Relaxed structures from a DFT study of these cases:
- an In vacancy near the interface of amorphous HfO2 on amorphous In3GaZn2O8
- an In vacancy with added 3 H near the interface of amorphous HfO2 on amorphous In3GaZn2O8

They can include metastable forms and reference structures, such as a clean host or a free molecule. Learned potentials proposed many of the starting structures, and made any amorphous part.

A periodic cell (Ga10H3Hf40In29O160Zn20), relaxed in r2SCAN:
262
Lattice="11 0 0 0 11 0 0 0 26.6804" pbc="T T T"
O 4.347 5.734 0.325
In 1.721 9.235 0.254
O 5.07 10.994 0.503
Ga 0.827 4.07 0.738
O 3.471 8.254 0.725
O 10.5 5.383 0.915
In 9.62 1.82 0.953
Zn 5.082 1.858 1.07
O 0.401 7.772 1.124
O 6.999 5.286 1.427
Zn 6.899 7.372 1.411
O 7.405 9.648 1.481
O 8.846 7.33 1.581
In 9.601 9.379 1.793
O 0.584 2.595 1.915
O 0.69 10.199 1.893
In 1.882 0.932 1.954
O 1.937 5.048 1.961
In 4.864 9.497 1.951
In 3.651 6.503 2.102
Zn 7.214 0.408 2.283
In 8.877 5.248 2.338
O 3.575 2.126 2.394
Ga 0.72 6.439 2.402
O 9.225 0.394 2.489
O 6.421 2.261 2.517
Zn 5.918 4.104 2.453
O 9.13 3.18 2.763
O 5.386 7.598 2.756
O 3.12 10.393 2.929
Zn 3.015 3.777 3.218
O 2.103 7.322 3.297
O 4.582 5.005 3.456
O 5.773 10.697 3.544
O 10.499 5.904 3.669
In 1.52 9.236 3.691
Zn 4.227 0.844 3.831
O 10.252 9.068 3.889
Zn 7.737 2.415 3.985
In 10.974 3.347 3.981
O 7.878 5.604 4.232
O 0.667 1.245 4.277
In 9.929 0.097 4.532
In 5.772 6.562 4.645
O 1.86 3.878 4.728
In 9.242 7.353 4.686
O 7.283 8.076 4.897
O 7.995 0.67 4.963
In 6.624 9.927 5.319
O 3.49 1.324 5.495
O 9.746 3.61 5.63
O 3.833 6.901 5.634
O 7.014 3.067 5.699
Ga 8.055 4.624 5.842
O 1.832 9.293 5.752
In 2.629 5.215 6.106
In 1.532 1.135 6.232
O 6.288 5.469 6.341
O 4.732 9.696 6.339
O 10.65 0.017 6.544
Ga 3.343 8.453 6.483
O 9.898 7.941 6.566
Ga 4.246 0.402 6.914
Zn 5.459 3.584 6.938
In 7.603 1.418 6.98
Zn 0.326 9.165 7.005
O 0.921 5.483 7.224
O 7.419 10.347 7.215
O 8.783 5.318 7.44
O 5.539 1.569 7.454
O 3.772 4.266 7.513
In 10.534 3.933 7.651
O 2.718 0.264 7.91
O 0.848 2.234 7.931
Ga 9.169 7.045 7.956
O 9.052 2.32 8.105
Zn 6.463 6.019 8.138
O 2.843 8.035 8.225
In 10.331 0.582 8.576
Zn 1.467 6.573 8.69
O 7.561 7.546 8.78
O 6.267 4.13 8.876
O 0.523 9.724 8.905
In 7.028 9.685 9.107
O 10.493 7.03 9.271
Zn 2.137 1.885 9.374
H 4.482 7.155 9.426
Zn 5.383 1.307 9.467
In 2.692 9.722 9.526
In 4.172 4.538 9.6
O 5.189 6.519 9.633
O 4.926 10.347 9.636
O 7.257 1.21 9.723
O 9.055 10.073 9.705
In 7.982 3.385 9.773
O 10.016 4.263 9.782
O 3.963 2.465 9.881
O 2.468 5.711 10.13
Ga 10.451 8.814 10.241
O 10.457 1.23 10.523
H 1.939 7.214 10.659
O 2.37 0.369 10.774
Ga 9.782 5.926 10.77
O 1.418 8.047 10.81
In 6.91 7.104 11.046
O 7.959 5.319 11.146
O 1.68 2.969 11.198
O 6.695 9.152 11.169
In 8.544 0.615 11.254
O 9.172 7.69 11.295
In 10.637 3.07 11.619
Ga 5.175 10.138 11.607
O 3.636 9.02 11.741
Zn 0.782 0.391 11.84
O 8.517 2.742 11.77
In 3.565 1.966 11.944
H 4.03 8.134 11.892
O 4.067 4.17 11.997
In 2.052 4.898 12.028
O 10.85 9.668 12.019
O 5.432 0.911 12.221
O 10.87 5.278 12.152
O 5.387 6.863 12.543
Zn 8.097 4.284 12.913
In 1.381 8.39 12.891
O 8.11 10.735 13.038
O 10.832 1.496 13.149
In 9.144 8.821 13.087
Ga 5.008 5.195 13.182
O 2.219 6.494 13.468
O 2.643 1.009 13.58
O 6.4 4.141 13.727
O 5.262 9.884 13.703
O 1.235 3.914 13.904
O 10.692 7.585 13.929
Zn 5.883 8.042 14.034
O 7.745 7.733 14.069
Hf 6.397 0.455 14.232
O 9.286 4.652 14.387
Hf 0.109 5.659 14.379
Zn 3.439 10.404 14.385
Zn 9.805 0.723 14.697
Hf 1.203 2.061 14.675
O 2.301 8.803 14.737
O 4.345 5.333 14.943
O 5.222 1.966 15.059
O 8.104 0.428 15.408
Hf 3.132 6.959 15.393
O 0.499 10.938 15.374
Zn 8.363 6.756 15.551
O 10.452 2.437 15.669
Hf 5.852 3.938 15.711
O 4.888 7.997 15.697
O 1.546 5.828 15.965
O 2.477 2.431 16.218
O 5.866 10.81 16.188
O 7.52 2.829 16.324
O 6.989 5.482 16.339
O 10.059 5.995 16.254
O 3.128 10.778 16.321
Hf 9.287 3.91 16.393
Hf 1.385 9.762 16.677
Hf 4.362 1.277 16.834
O 7.649 7.971 17.041
Hf 5.817 8.967 17.206
Hf 7.799 0.95 17.321
O 4.72 3.439 17.309
O 2.512 7.845 17.325
O 10.814 8.324 17.387
O 0.116 4.119 17.616
Hf 0.649 6.456 17.705
O 9.492 10.71 17.66
Hf 1.993 3.346 17.908
O 8.627 4.667 18.192
O 5.951 1.312 18.314
O 9.227 2.09 18.275
Hf 7.09 6.044 18.319
Hf 9.045 8.836 18.33
O 5.314 7.411 18.426
O 4.501 9.917 18.543
O 7.235 10.059 18.527
O 1.3 10.692 18.482
O 3.369 1.939 18.672
O 2.19 5.181 18.76
O 0.891 2.148 19.129
Hf 10.483 0.578 19.241
O 5.987 4.854 19.337
Hf 5.246 3.04 19.425
Hf 10.032 3.689 19.433
Hf 3.6 8.16 19.355
O 10.674 5.881 19.519
O 8.352 7.206 19.479
O 1.471 7.722 19.744
O 10.01 9.503 20.003
Hf 5.911 10.728 20.042
Hf 2.508 0.691 20.071
O 6.819 2.458 20.505
O 4.515 1.054 20.723
O 9.819 1.95 20.72
O 8.697 4.521 20.726
Hf 1.521 5.783 20.66
O 3.621 6.613 20.675
O 2.724 9.714 20.727
O 5.109 9.065 20.927
O 0.647 0.195 21.009
O 4.287 3.709 21.132
O 0.472 4.002 21.05
Hf 9.29 6.361 21.137
Hf 0.707 9.087 21.192
O 7.345 10.691 21.396
O 2.3 1.94 21.707
O 0.095 6.986 21.897
Hf 7.489 3.49 21.996
Hf 0.318 2.152 22.079
O 8.023 7.623 22.09
Hf 4.399 5.501 22.21
O 6.411 5.209 22.386
O 2.261 5.636 22.548
Hf 4.148 2.157 22.639
Hf 3.911 9.136 22.579
Hf 8.205 9.537 22.664
O 1.963 8.565 22.82
O 10.22 9.409 22.798
O 4.19 0.036 23.11
O 8.856 5.372 23.085
O 6.188 2.364 23.255
O 8.895 2.616 23.282
O 4.808 7.371 23.283
O 4.036 4.057 23.621
O 0.603 0.671 23.726
O 0.434 3.251 23.82
Hf 7.257 6.593 23.8
Hf 1.346 6.871 23.827
O 7.274 8.654 24.269
O 8.614 10.924 24.26
Hf 9.721 4.206 24.542
O 3.21 1.839 24.553
Hf 7.522 1.707 24.677
Hf 10.505 10.25 24.691
O 6.131 0.189 24.916
O 10.93 5.905 24.911
O 3.742 9.198 24.858
O 5.758 5.788 24.997
O 2.798 6.303 25.059
Hf 4.124 0.119 25.248
O 0.577 8.5 25.239
Hf 1.172 1.893 25.264
O 8.048 3.505 25.502
O 8.399 6.263 25.496
Hf 3.86 4.308 25.592
Hf 4.486 7.376 25.581
Hf 7.273 9.892 26.078
O 10.843 0.566 26.206
O 10.597 3.118 26.202
O 9.284 9.148 26.224
O 5.295 3.138 26.348
O 2.172 3.5 26.286
Zn 6.757 4.682 26.3
Hf 10.024 7.108 26.354
O 2.383 0.298 26.503
O 7.92 0.958 26.647
O 6.038 8.284 26.559

A periodic cell (Ga10H3Hf40In29O160Zn20), relaxed in r2SCAN:
262
Lattice="11 0 0 0 11 0 0 0 26.6804" pbc="T T T"
O 4.345 5.74 0.323
In 1.722 9.251 0.253
O 5.051 0.007 0.52
Ga 0.842 4.074 0.743
O 3.468 8.26 0.73
O 10.514 5.389 0.915
In 9.625 1.83 0.951
Zn 5.039 1.87 1.082
O 0.404 7.782 1.129
O 7.006 5.302 1.419
Zn 6.907 7.392 1.415
O 7.414 9.638 1.471
O 8.856 7.332 1.6
In 9.607 9.383 1.79
O 0.578 2.611 1.92
O 0.695 10.211 1.897
In 1.873 0.949 2.003
O 1.942 5.038 1.99
In 4.853 9.501 1.96
In 3.653 6.5 2.101
Zn 7.208 0.422 2.218
In 8.881 5.242 2.33
O 3.562 2.148 2.434
Zn 5.916 4.103 2.409
Ga 0.729 6.442 2.4
O 9.225 0.398 2.475
O 6.418 2.265 2.502
O 9.132 3.18 2.773
O 5.381 7.601 2.753
O 3.119 10.397 2.962
Zn 3.024 3.795 3.306
O 2.112 7.326 3.298
O 4.603 5.003 3.441
O 5.791 10.71 3.525
O 10.512 5.892 3.665
In 1.514 9.232 3.689
Zn 4.248 0.848 3.842
O 10.266 9.083 3.893
Zn 7.723 2.405 3.972
In 10.989 3.391 3.985
O 7.895 5.592 4.23
O 0.706 1.272 4.251
In 9.95 0.137 4.499
In 5.796 6.536 4.621
In 9.237 7.353 4.653
O 1.86 3.917 4.816
O 7.282 8.077 4.853
O 8.014 0.675 4.96
In 6.664 9.937 5.297
O 3.502 1.343 5.5
O 7.048 3.058 5.698
O 9.8 3.636 5.656
O 3.863 6.859 5.656
O 1.833 9.205 5.767
Ga 8.081 4.619 5.853
In 1.543 1.204 6.231
In 2.619 5.224 6.25
O 6.307 5.466 6.329
O 4.748 9.718 6.274
Ga 3.403 8.462 6.374
O 10.674 0.06 6.503
O 9.863 7.929 6.539
Ga 4.246 0.4 6.916
Zn 5.491 3.557 6.901
Zn 0.259 9.18 6.938
In 7.626 1.405 6.991
O 7.433 10.333 7.21
O 8.808 5.315 7.428
O 5.557 1.54 7.451
O 3.822 4.214 7.547
O 1.015 5.551 7.488
In 10.559 3.985 7.686
O 2.718 0.245 7.902
O 0.875 2.275 7.935
Ga 9.082 7.063 7.926
O 9.082 2.31 8.107
Zn 6.315 6.069 8.11
O 3.102 8.018 8.236
In 10.361 0.582 8.567
H 3.878 7.534 8.627
O 7.485 7.58 8.719
O 6.351 4.055 8.797
O 0.537 9.73 8.8
Zn 1.304 6.682 9.041
In 7.051 9.708 9.128
O 10.342 7.025 9.271
Zn 2.153 1.906 9.377
Zn 5.398 1.263 9.467
In 4.372 4.462 9.613
O 5.118 6.479 9.598
In 2.634 9.732 9.582
O 7.273 1.117 9.707
O 9.102 10.059 9.708
O 4.88 10.329 9.657
In 8.02 3.365 9.759
O 10.015 4.276 9.803
O 3.994 2.436 9.9
O 2.614 5.687 10.206
Ga 10.495 8.806 10.25
H 3.19 6.445 10.413
O 10.482 1.233 10.517
O 1.328 8.075 10.597
O 2.349 0.403 10.788
Ga 9.708 5.947 10.811
In 6.753 7.051 10.922
O 1.687 3.004 11.171
O 7.91 5.313 11.152
O 6.67 9.118 11.168
In 8.58 0.592 11.257
O 9.142 7.701 11.31
In 10.635 3.076 11.607
Ga 5.159 10.112 11.606
O 8.506 2.726 11.752
O 3.582 8.992 11.753
Zn 0.779 0.388 11.884
H 4.005 8.12 11.917
In 3.57 1.945 11.957
O 4.089 4.132 12.029
In 2.068 4.827 12.138
O 10.872 5.27 12.144
O 10.845 9.685 12.064
O 5.426 0.894 12.223
O 5.349 6.854 12.553
In 1.395 8.303 12.725
Zn 8.074 4.267 12.902
O 8.104 10.741 13.045
O 10.804 1.52 13.146
In 9.134 8.801 13.082
Ga 5.008 5.188 13.212
O 2.254 6.479 13.434
O 2.606 0.999 13.574
O 5.228 9.87 13.685
O 6.398 4.133 13.754
O 1.212 3.897 13.934
O 10.708 7.55 13.875
Zn 5.878 8.04 14.022
Hf 6.372 0.438 14.227
O 7.739 7.807 14.156
O 9.255 4.648 14.385
Hf 0.071 5.655 14.379
Zn 3.388 10.366 14.355
Zn 9.76 0.716 14.663
Hf 1.167 2.027 14.702
O 2.25 8.777 14.675
O 4.324 5.325 14.96
O 5.206 1.955 15.066
O 8.073 0.433 15.414
Hf 3.109 6.981 15.375
O 0.469 10.956 15.376
Zn 8.34 6.751 15.572
O 10.411 2.428 15.671
Hf 5.827 3.931 15.73
O 4.872 7.994 15.691
O 1.523 5.847 15.946
O 2.457 2.413 16.223
O 5.836 10.789 16.18
O 7.496 2.829 16.348
O 10.037 5.99 16.255
O 3.101 10.758 16.298
Hf 9.263 3.906 16.395
O 6.97 5.474 16.354
Hf 1.358 9.755 16.659
Hf 4.339 1.251 16.831
O 7.628 7.952 17.073
Hf 5.802 8.954 17.202
Hf 7.787 0.949 17.326
O 4.684 3.429 17.319
O 2.49 7.854 17.312
O 10.792 8.317 17.384
O 0.112 4.115 17.609
Hf 0.637 6.452 17.696
O 9.478 10.704 17.664
Hf 1.993 3.342 17.909
O 8.62 4.665 18.201
O 5.935 1.302 18.311
O 9.218 2.085 18.28
Hf 7.079 6.039 18.331
Hf 9.029 8.832 18.338
O 5.291 7.404 18.428
O 4.484 9.916 18.536
O 7.221 10.056 18.526
O 1.284 10.683 18.472
O 3.356 1.92 18.671
O 2.181 5.184 18.754
O 0.884 2.146 19.128
Hf 10.475 0.574 19.237
O 5.972 4.842 19.34
Hf 3.585 8.159 19.35
Hf 5.231 3.027 19.425
Hf 10.029 3.684 19.432
O 10.667 5.875 19.521
O 8.343 7.199 19.493
O 1.461 7.72 19.741
O 9.998 9.499 20.01
Hf 5.901 10.722 20.038
Hf 2.498 0.682 20.07
O 6.808 2.449 20.506
O 4.506 1.049 20.723
O 9.815 1.946 20.723
O 8.697 4.511 20.734
Hf 1.515 5.781 20.656
O 3.61 6.612 20.673
O 2.714 9.709 20.727
O 5.097 9.062 20.922
O 0.639 0.19 21.007
O 4.277 3.704 21.132
O 0.471 3.998 21.05
Hf 9.286 6.354 21.14
Hf 0.698 9.082 21.191
O 7.334 10.684 21.394
O 2.296 1.931 21.709
O 0.091 6.984 21.898
Hf 7.481 3.482 21.994
Hf 0.316 2.148 22.078
O 8.023 7.621 22.095
Hf 4.393 5.498 22.205
O 6.407 5.206 22.384
O 2.256 5.634 22.547
Hf 4.143 2.152 22.639
Hf 3.905 9.136 22.577
Hf 8.203 9.536 22.661
O 1.957 8.565 22.82
O 10.217 9.409 22.8
O 4.19 0.033 23.114
O 8.851 5.37 23.094
O 6.183 2.361 23.263
O 8.887 2.612 23.287
O 4.799 7.372 23.283
O 4.034 4.055 23.619
O 0.606 0.668 23.73
O 0.433 3.246 23.819
Hf 7.255 6.591 23.8
Hf 1.345 6.87 23.824
O 7.27 8.653 24.265
O 8.608 10.921 24.265
Hf 9.725 4.198 24.54
O 3.211 1.838 24.556
Hf 7.516 1.708 24.686
Hf 10.504 10.249 24.69
O 6.127 0.188 24.93
O 10.926 5.906 24.907
O 3.728 9.2 24.865
O 5.753 5.787 24.994
O 2.795 6.302 25.058
O 0.578 8.501 25.242
Hf 4.12 0.119 25.256
Hf 1.175 1.89 25.271
O 8.055 3.503 25.512
O 8.393 6.276 25.505
Hf 3.864 4.311 25.588
Hf 4.48 7.38 25.582
Hf 7.279 9.882 26.069
O 10.837 0.566 26.205
O 10.605 3.123 26.204
O 9.287 9.143 26.222
O 2.176 3.505 26.286
Zn 6.767 4.696 26.293
O 5.295 3.147 26.361
Hf 10.03 7.108 26.354
O 2.381 0.315 26.515
O 6.035 8.286 26.554
O 7.918 0.956 26.659

A periodic cell (Ga10H3Hf40In29O160Zn20), relaxed in r2SCAN:
262
Lattice="11 0 0 0 11 0 0 0 26.6804" pbc="T T T"
O 4.343 5.733 0.328
In 1.719 9.25 0.262
O 5.06 0.002 0.51
Ga 0.836 4.078 0.742
O 3.466 8.253 0.724
In 9.621 1.833 0.949
O 10.507 5.391 0.915
Zn 5.045 1.868 1.072
O 0.393 7.787 1.129
O 6.998 5.293 1.421
Zn 6.899 7.383 1.417
O 7.413 9.642 1.47
O 8.846 7.331 1.587
In 9.602 9.383 1.791
O 0.561 2.614 1.909
O 0.687 10.216 1.897
In 1.863 0.96 1.992
O 1.934 5.038 1.992
In 4.855 9.495 1.951
In 3.65 6.495 2.109
Zn 7.207 0.417 2.238
In 8.873 5.253 2.335
O 3.555 2.162 2.405
Zn 5.907 4.106 2.426
Ga 0.722 6.446 2.399
O 9.22 0.404 2.473
O 6.407 2.264 2.504
O 9.123 3.191 2.78
O 5.381 7.597 2.753
O 3.121 10.409 2.921
Zn 3.017 3.787 3.316
O 2.104 7.332 3.286
O 4.593 5.003 3.456
O 5.785 10.703 3.521
O 10.506 5.897 3.667
In 1.525 9.244 3.681
Zn 4.249 0.856 3.803
O 10.249 9.085 3.886
Zn 7.715 2.411 3.969
In 10.97 3.415 3.985
O 0.685 1.298 4.237
O 7.893 5.61 4.237
In 9.946 0.137 4.498
In 5.772 6.553 4.649
In 9.231 7.364 4.67
O 1.844 3.905 4.818
O 7.271 8.079 4.875
O 7.999 0.673 4.95
In 6.637 9.934 5.306
O 3.502 1.4 5.445
O 3.842 6.894 5.631
O 7.05 3.071 5.694
O 9.793 3.67 5.675
O 1.844 9.284 5.727
Ga 8.088 4.634 5.854
In 1.531 1.286 6.202
In 2.593 5.27 6.225
O 6.311 5.467 6.345
O 4.723 9.742 6.276
O 10.664 0.103 6.495
O 9.888 7.957 6.542
Ga 3.364 8.463 6.454
Ga 4.243 0.447 6.844
Zn 5.484 3.573 6.882
Zn 0.297 9.214 6.907
In 7.62 1.409 6.968
O 7.437 10.335 7.212
O 0.977 5.592 7.433
O 5.559 1.551 7.451
O 3.803 4.203 7.48
O 8.782 5.35 7.467
In 10.572 4.02 7.701
O 2.716 0.362 7.845
O 0.843 2.294 7.946
Ga 9.208 7.08 7.965
O 9.04 2.327 8.117
Zn 6.535 5.993 8.144
O 2.935 8.078 8.206
In 10.328 0.608 8.559
O 7.585 7.569 8.777
O 0.486 9.777 8.781
O 6.307 4.09 8.857
Zn 1.562 6.736 9
In 7.062 9.725 9.129
O 10.478 7.038 9.31
Zn 2.122 1.946 9.397
H 4.585 7.13 9.436
In 2.597 9.813 9.362
Zn 5.37 1.231 9.461
In 4.242 4.473 9.554
O 7.249 1.084 9.738
O 5.271 6.482 9.675
O 9.1 10.038 9.746
O 4.854 10.281 9.677
In 7.993 3.338 9.782
O 10.012 4.247 9.811
O 3.986 2.42 9.895
O 2.599 5.58 10.128
Ga 10.565 8.825 10.259
O 10.471 1.216 10.524
O 1.437 8.194 10.664
O 2.37 0.337 10.771
Ga 9.8 5.916 10.784
In 7.028 7.117 10.975
H 3.274 8.306 11.148
O 1.676 2.921 11.209
O 7.964 5.293 11.167
O 6.676 9.119 11.174
In 8.582 0.557 11.28
O 9.187 7.668 11.334
In 10.634 3.045 11.636
Ga 5.112 10.038 11.603
O 8.497 2.699 11.77
Zn 0.798 0.364 11.866
In 3.56 1.91 11.948
O 3.748 8.681 11.912
In 2.071 4.872 11.986
O 4.07 4.078 12.057
O 10.835 9.678 12.093
O 5.396 0.827 12.233
O 10.892 5.246 12.153
H 4.641 7.358 12.257
O 5.407 6.801 12.6
In 1.403 8.288 12.782
Zn 8.105 4.256 12.918
In 9.178 8.79 13.119
O 8.085 10.687 13.061
O 10.806 1.479 13.158
Ga 4.956 5.08 13.253
O 2.247 6.43 13.465
O 2.614 0.95 13.576
O 5.221 9.823 13.69
O 6.426 4.157 13.774
O 1.242 3.868 13.898
O 10.725 7.524 13.907
O 7.765 7.661 14.059
Zn 5.954 8.071 14.141
Hf 6.367 0.413 14.218
O 9.3 4.607 14.39
Hf 0.129 5.61 14.372
Zn 3.396 10.343 14.387
Zn 9.784 0.702 14.701
Hf 1.194 2.025 14.677
O 2.26 8.753 14.711
O 4.34 5.308 14.989
O 5.233 1.949 15.068
O 8.073 0.447 15.41
Hf 3.111 6.95 15.401
O 0.472 10.914 15.385
Zn 8.376 6.722 15.574
O 10.456 2.408 15.688
O 4.878 7.969 15.722
Hf 5.864 3.916 15.758
O 1.552 5.79 15.973
O 2.477 2.397 16.215
O 5.834 10.76 16.165
O 10.069 5.967 16.252
O 3.108 10.743 16.318
O 7.523 2.829 16.36
Hf 9.305 3.888 16.403
O 6.978 5.481 16.361
Hf 1.363 9.735 16.672
Hf 4.345 1.242 16.827
O 7.649 7.962 17.039
Hf 5.812 8.952 17.231
Hf 7.798 0.944 17.33
O 4.695 3.421 17.323
O 2.497 7.823 17.326
O 10.801 8.298 17.389
O 0.123 4.103 17.624
Hf 0.648 6.431 17.707
O 9.484 10.696 17.663
Hf 2.004 3.329 17.903
O 8.636 4.661 18.197
O 5.943 1.29 18.301
O 9.232 2.078 18.279
Hf 7.091 6.028 18.337
Hf 9.041 8.823 18.336
O 5.312 7.396 18.447
O 4.491 9.907 18.548
O 7.226 10.045 18.532
O 1.29 10.669 18.482
O 3.365 1.908 18.666
O 2.19 5.162 18.767
O 0.897 2.133 19.129
Hf 10.484 0.565 19.24
O 5.99 4.824 19.337
Hf 5.237 3.013 19.429
Hf 10.036 3.678 19.442
Hf 3.593 8.149 19.366
O 10.675 5.868 19.525
O 8.351 7.197 19.487
O 1.471 7.709 19.751
O 10.007 9.493 20.007
Hf 5.909 10.719 20.05
Hf 2.503 0.675 20.072
O 6.819 2.432 20.499
O 4.513 1.047 20.722
O 9.822 1.938 20.722
O 8.696 4.51 20.73
Hf 1.521 5.77 20.664
O 3.62 6.6 20.678
O 2.721 9.701 20.732
O 5.106 9.06 20.933
O 0.645 0.182 21.011
O 4.289 3.699 21.135
O 0.472 3.991 21.056
Hf 9.29 6.351 21.146
Hf 0.704 9.075 21.196
O 7.345 10.685 21.397
O 2.3 1.929 21.706
O 0.094 6.978 21.901
Hf 7.481 3.475 21.99
Hf 0.32 2.139 22.082
O 8.022 7.619 22.091
Hf 4.399 5.494 22.217
O 6.411 5.201 22.384
Hf 4.143 2.15 22.643
O 2.259 5.63 22.553
Hf 3.909 9.133 22.587
Hf 8.207 9.532 22.665
O 1.962 8.56 22.824
O 10.221 9.403 22.801
O 4.188 0.033 23.112
O 8.856 5.373 23.089
O 6.184 2.357 23.254
O 8.888 2.612 23.279
O 4.806 7.366 23.284
O 4.035 4.051 23.622
O 0.607 0.666 23.73
O 0.433 3.244 23.817
Hf 7.254 6.589 23.801
Hf 1.345 6.867 23.831
O 7.271 8.651 24.266
O 8.612 10.921 24.261
Hf 9.724 4.199 24.537
O 3.209 1.838 24.556
Hf 7.517 1.705 24.681
Hf 10.505 10.247 24.694
O 6.128 0.186 24.92
O 10.926 5.904 24.91
O 3.739 9.197 24.86
O 5.753 5.784 24.997
O 2.797 6.299 25.06
O 0.58 8.5 25.243
Hf 4.12 0.118 25.255
Hf 1.173 1.891 25.272
O 8.05 3.503 25.501
O 8.393 6.271 25.5
Hf 3.862 4.307 25.593
Hf 4.48 7.375 25.588
Hf 7.276 9.885 26.071
O 10.836 0.568 26.204
O 10.599 3.125 26.198
O 9.285 9.145 26.219
O 5.298 3.138 26.346
O 2.172 3.505 26.285
Zn 6.764 4.687 26.296
Hf 10.024 7.109 26.354
O 2.378 0.309 26.507
O 6.035 8.285 26.555
O 7.918 0.959 26.65
